Relaxed surfaces of MnGaCo2 (Fm-3m)

Miller indices refer to the conventional cell with roughly a = 5.7 Å. A slab's termination, or an adsorbate's site, needn't be the most stable one. Unless it was free, the lattice is the bulk crystal's, which may come from another functional.

A (110) slab (12 Co, 6 Ga and 6 Mn atoms, net moment 31.4 μB), relaxed in r2SCAN:
24
Lattice="4.0145 0 0 0 5.6773 0 0 0 24.3162" pbc="T T F"
Co 2.007 1.457 7.076
Co 2.007 4.221 7.076
Mn 0 0 7.176
Ga 0 2.839 7.166
Ga 2.007 0 9.122
Mn 2.007 2.839 9.127
Co 0 1.412 9.155
Co 0 4.265 9.155
Co 2.007 1.414 11.147
Co 2.007 4.263 11.147
Mn 0 0 11.169
Ga 0 2.839 11.157
Mn 2.007 2.839 13.147
Ga 2.007 0 13.159
Co 0 1.425 13.169
Co 0 4.253 13.169
Mn 0 0 15.189
Co 2.007 1.426 15.161
Ga 0 2.839 15.194
Co 2.007 4.251 15.161
Mn 2.007 2.839 17.14
Ga 2.007 0 17.151
Co 0 1.382 17.24
Co 0 4.295 17.24

A (100) slab (8 Co, 4 Ga and 4 Mn atoms, net moment 22.8 μB), relaxed in r2SCAN with the first 8 atoms held:
16
Lattice="4.0145 0 0 0 4.0145 0 0 0 24.2153" pbc="T T F"
Co 2.007 0 9.979
Co 0 2.007 9.979
Mn 0 0 11.398
Ga 2.007 2.007 11.398
Co 2.007 0 12.817
Co 0 2.007 12.817
Ga 0 0 14.237
Mn 2.007 2.007 14.237
Co 2.007 0 6.985
Co 0 2.007 6.985
Ga 0 0 8.57
Mn 2.007 2.007 8.551
Co 2.007 0 15.701
Co 0 2.007 15.701
Ga 2.007 2.007 16.996
Mn 0 0 17.116

A (210) slab (36 Co, 18 Ga and 18 Mn atoms, net moment 99.8 μB), relaxed in r2SCAN:
72
Lattice="5.6773 0 0 0 12.6948 0 0 0 25.7054" pbc="T T F"
Co 1.359 2.23 7.158
Co 4.318 2.23 7.158
Mn 2.839 6.329 7.732
Mn 0 0.123 7.756
Ga 2.839 0.14 7.753
Ga 0 6.31 7.854
Co 1.375 4.344 8.258
Co 4.302 4.344 8.258
Co 1.451 10.842 8.281
Co 4.226 10.842 8.281
Mn 0 8.912 9.017
Ga 2.839 8.915 9.02
Mn 2.839 2.531 9.114
Ga 0 2.531 9.173
Co 1.44 7.001 9.63
Co 4.237 7.001 9.63
Co 1.415 0.641 9.69
Co 4.263 0.641 9.69
Mn 0 5.078 10.299
Ga 2.839 5.074 10.276
Ga 0 11.416 10.262
Mn 2.839 11.423 10.264
Co 1.419 9.526 10.928
Co 4.259 9.526 10.928
Co 1.43 3.19 10.983
Co 4.248 3.19 10.983
Mn 0 1.267 11.612
Ga 2.839 1.262 11.611
Ga 0 7.62 11.575
Mn 2.839 7.634 11.578
Co 1.428 5.713 12.187
Co 4.25 5.713 12.187
Co 1.414 12.048 12.207
Co 4.264 12.048 12.207
Ga 0 3.808 12.853
Mn 2.839 3.808 12.853
Mn 0 10.156 12.853
Ga 2.839 10.156 12.853
Co 1.428 1.904 13.519
Co 4.25 1.904 13.519
Co 1.414 8.263 13.499
Co 4.264 8.263 13.499
Mn 0 6.35 14.093
Ga 2.839 6.355 14.095
Ga 0 12.692 14.13
Mn 2.839 12.678 14.127
Co 1.43 4.427 14.722
Co 4.248 4.427 14.722
Co 1.419 10.786 14.778
Co 4.259 10.786 14.778
Mn 0 2.539 15.406
Ga 2.839 2.543 15.43
Ga 0 8.896 15.443
Mn 2.839 8.889 15.441
Co 1.415 6.976 16.016
Co 4.263 6.976 16.016
Co 1.44 0.616 16.076
Co 4.237 0.616 16.076
Ga 0 5.086 16.532
Mn 2.839 5.086 16.592
Mn 0 11.4 16.688
Ga 2.839 11.397 16.685
Co 1.375 3.273 17.448
Co 4.302 3.273 17.448
Co 1.451 9.47 17.424
Co 4.226 9.47 17.424
Ga 0 1.307 17.851
Mn 0 7.494 17.95
Mn 2.839 1.288 17.973
Ga 2.839 7.477 17.952
Co 1.359 5.386 18.547
Co 4.318 5.386 18.547

A (331) slab (32 Co, 16 Ga and 16 Mn atoms, net moment 89.1 μB), relaxed in r2SCAN:
64
Lattice="4.0145 0 0 0 17.4986 0 0 0 24.6997" pbc="T T F"
Mn 0 17.458 7.164
Co 2.007 15.994 7.481
Co 0 7.309 7.625
Ga 2.007 5.864 7.72
Ga 0 14.706 7.806
Co 2.007 13.378 8.047
Co 0 4.636 8.089
Mn 2.007 3.25 8.435
Mn 0 11.977 8.47
Co 2.007 10.532 8.711
Co 0 1.871 8.756
Ga 2.007 0.462 9.04
Ga 0 9.257 9.133
Co 2.007 7.834 9.177
Co 0 16.583 9.412
Mn 2.007 15.191 9.747
Mn 0 6.418 9.811
Co 2.007 5.049 10.076
Co 0 13.816 10.074
Ga 0 3.691 10.416
Ga 2.007 12.43 10.362
Co 2.007 2.29 10.694
Co 0 11.059 10.736
Mn 0 0.92 11.044
Mn 2.007 9.662 11.019
Co 0 8.296 11.391
Co 2.007 17.041 11.357
Ga 2.007 6.913 11.656
Ga 0 15.661 11.707
Co 2.007 14.268 12.025
Co 0 5.528 12.06
Mn 2.007 4.133 12.349
Mn 0 12.905 12.351
Co 2.007 11.51 12.639
Co 0 2.77 12.675
Ga 2.007 1.377 12.993
Ga 0 10.125 13.044
Co 2.007 8.742 13.309
Co 0 17.496 13.343
Mn 0 7.376 13.681
Mn 2.007 16.118 13.655
Co 2.007 5.979 13.964
Co 0 14.748 14.006
Ga 0 4.608 14.338
Ga 2.007 13.347 14.283
Co 2.007 3.222 14.626
Co 0 11.989 14.624
Mn 2.007 10.62 14.889
Mn 0 1.848 14.953
Co 2.007 0.455 15.287
Co 0 9.204 15.523
Ga 2.007 7.781 15.566
Ga 0 16.577 15.659
Co 2.007 15.167 15.944
Co 0 6.506 15.989
Mn 2.007 5.061 16.229
Mn 0 13.789 16.264
Co 2.007 12.402 16.611
Co 0 3.66 16.653
Ga 2.007 2.332 16.894
Ga 0 11.174 16.98
Co 2.007 9.729 17.075
Co 0 1.044 17.218
Mn 2.007 17.079 17.536
